Relaxed structures: GaAs0.3125Sb0.6875/In0.1875Al0.6875Ga0.125As on In0.232Ga0.768As(001)

Each layer is strained to the substrate's lattice, and an alloy is one quasirandom cell.

Bulk In0.1875Al0.6875Ga0.125As, strained in its (001) plane (11 Al, 16 As, 2 Ga and 3 In atoms), relaxed in r2SCAN+rVV10:
32
Lattice="8.1346 0 0 0 8.1346 0 0 0 11.4542" pbc="T T T"
Al 4.097 4.098 0.715
Al 8.107 4.101 0.715
Al 4.099 8.104 0.715
In 8.101 8.102 0.715
As 2.033 4.167 2.062
As 2.131 8.038 2.147
As 6.102 4.082 2.172
As 6.001 8.13 2.258
In 2.047 2.054 3.602
Al 6.086 2.051 3.612
Al 2.049 6.085 3.598
Al 6.086 6.089 3.602
As 4.078 6.087 5.011
As 8.123 6.095 4.986
As 4.162 2.041 5.122
As 8.042 2.034 5.095
Al 4.096 4.097 6.444
Al 8.101 4.097 6.443
Al 4.096 8.099 6.444
Ga 8.102 8.099 6.445
As 2.041 4.158 7.765
As 2.034 8.044 7.793
As 6.087 4.077 7.874
As 6.095 8.124 7.899
In 2.053 2.047 9.287
Al 6.084 2.049 9.288
Ga 2.051 6.085 9.273
Al 6.089 6.086 9.279
As 8.127 6.004 10.63
As 8.037 2.132 10.74
As 4.084 6.101 10.714
As 4.167 2.032 10.824

A superlattice of the two layers (17 Al, 33 As, 26 Ga, 5 In and 15 Sb atoms), relaxed in r2SCAN:
96
Lattice="8.1346 0 0 0 8.1346 0 0 0 35.6594" pbc="T T T"
Ga 8.119 4.114 0.729
Ga 4.079 4.079 0.824
Ga 0.053 8.088 0.847
Ga 4.004 8.112 0.897
Sb 1.998 4.078 2.346
As 2.006 8.104 2.35
Sb 6.135 4.115 2.39
Sb 6.119 8.093 2.441
Ga 1.946 1.937 3.815
Ga 6.215 2.061 3.947
Ga 2.022 6.174 3.905
Ga 6.104 6.077 4.077
As 0.054 2.038 5.381
Sb 4.039 2.04 5.369
As 0.045 6.098 5.402
As 4.017 6.088 5.397
Ga 0.016 0.004 6.765
Ga 0.094 4.069 6.839
Ga 4.062 8.044 6.839
Ga 3.962 4.148 6.915
As 2.012 4.086 8.391
Sb 6.112 4.082 8.418
Sb 2.019 8.129 8.401
Sb 6.124 8.121 8.386
Ga 2.027 2.138 9.883
Ga 2.016 6.01 9.901
Ga 6.102 2.009 10.003
Ga 6.118 6.128 10.024
Sb 0.04 2.028 11.57
Sb 4.022 2.017 11.551
Sb 0.043 6.108 11.571
Sb 4.026 6.118 11.558
Ga 4.072 4.063 13.118
Ga 8.131 4.081 13.143
Ga 3.939 0.005 13.227
Ga 0.124 8.12 13.211
Sb 2.044 4.08 14.712
Sb 6.092 4.078 14.718
Sb 6.112 8.132 14.705
As 2.018 8.116 14.773
Ga 1.974 1.966 16.219
Ga 6.18 2.039 16.298
Ga 6.079 6.105 16.333
Ga 2.054 6.159 16.295
As 0.03 2.115 17.707
As 8.132 6.028 17.671
Sb 4.054 2.014 17.797
As 4.072 6.124 17.772
Al 0.003 4.094 19.175
In 8.113 8.121 19.215
Al 4.067 4.183 19.274
Al 4.086 8.023 19.318
As 2.008 4.19 20.615
As 6.127 4.077 20.662
As 2.103 8.016 20.718
As 6.031 8.128 20.795
In 2.047 2.058 22.138
Al 6.089 2.058 22.139
Al 6.112 6.076 22.131
Al 2.024 6.081 22.177
As 4.091 6.081 23.542
As 8.04 2.039 23.636
As 8.112 6.088 23.562
As 4.167 2.044 23.656
Al 4.101 4.096 24.989
Al 8.099 4.087 25.006
Al 4.101 8.098 24.982
Ga 8.097 8.106 25
As 2.046 4.153 26.318
As 2.039 8.046 26.344
As 6.085 4.073 26.432
As 6.091 8.127 26.454
Al 6.084 2.049 27.85
Ga 2.051 6.082 27.829
Al 6.089 6.086 27.833
In 2.055 2.047 27.853
As 8.122 6.001 29.192
As 8.033 2.134 29.309
As 4.088 6.097 29.272
As 4.173 2.036 29.389
Al 4.107 4.098 30.74
Al 8.094 4.104 30.746
Al 4.102 8.103 30.724
In 8.097 8.098 30.739
As 2.037 4.168 32.072
As 6.095 4.085 32.233
As 2.139 8.04 32.153
As 5.99 8.122 32.282
In 2.049 2.056 33.612
Al 2.065 6.087 33.6
Al 6.079 2.029 33.654
Al 6.071 6.107 33.666
As 0.022 6.131 34.983
As 8.052 2.007 35.112
As 4.046 6.101 35.079
As 4.145 2.022 35.159
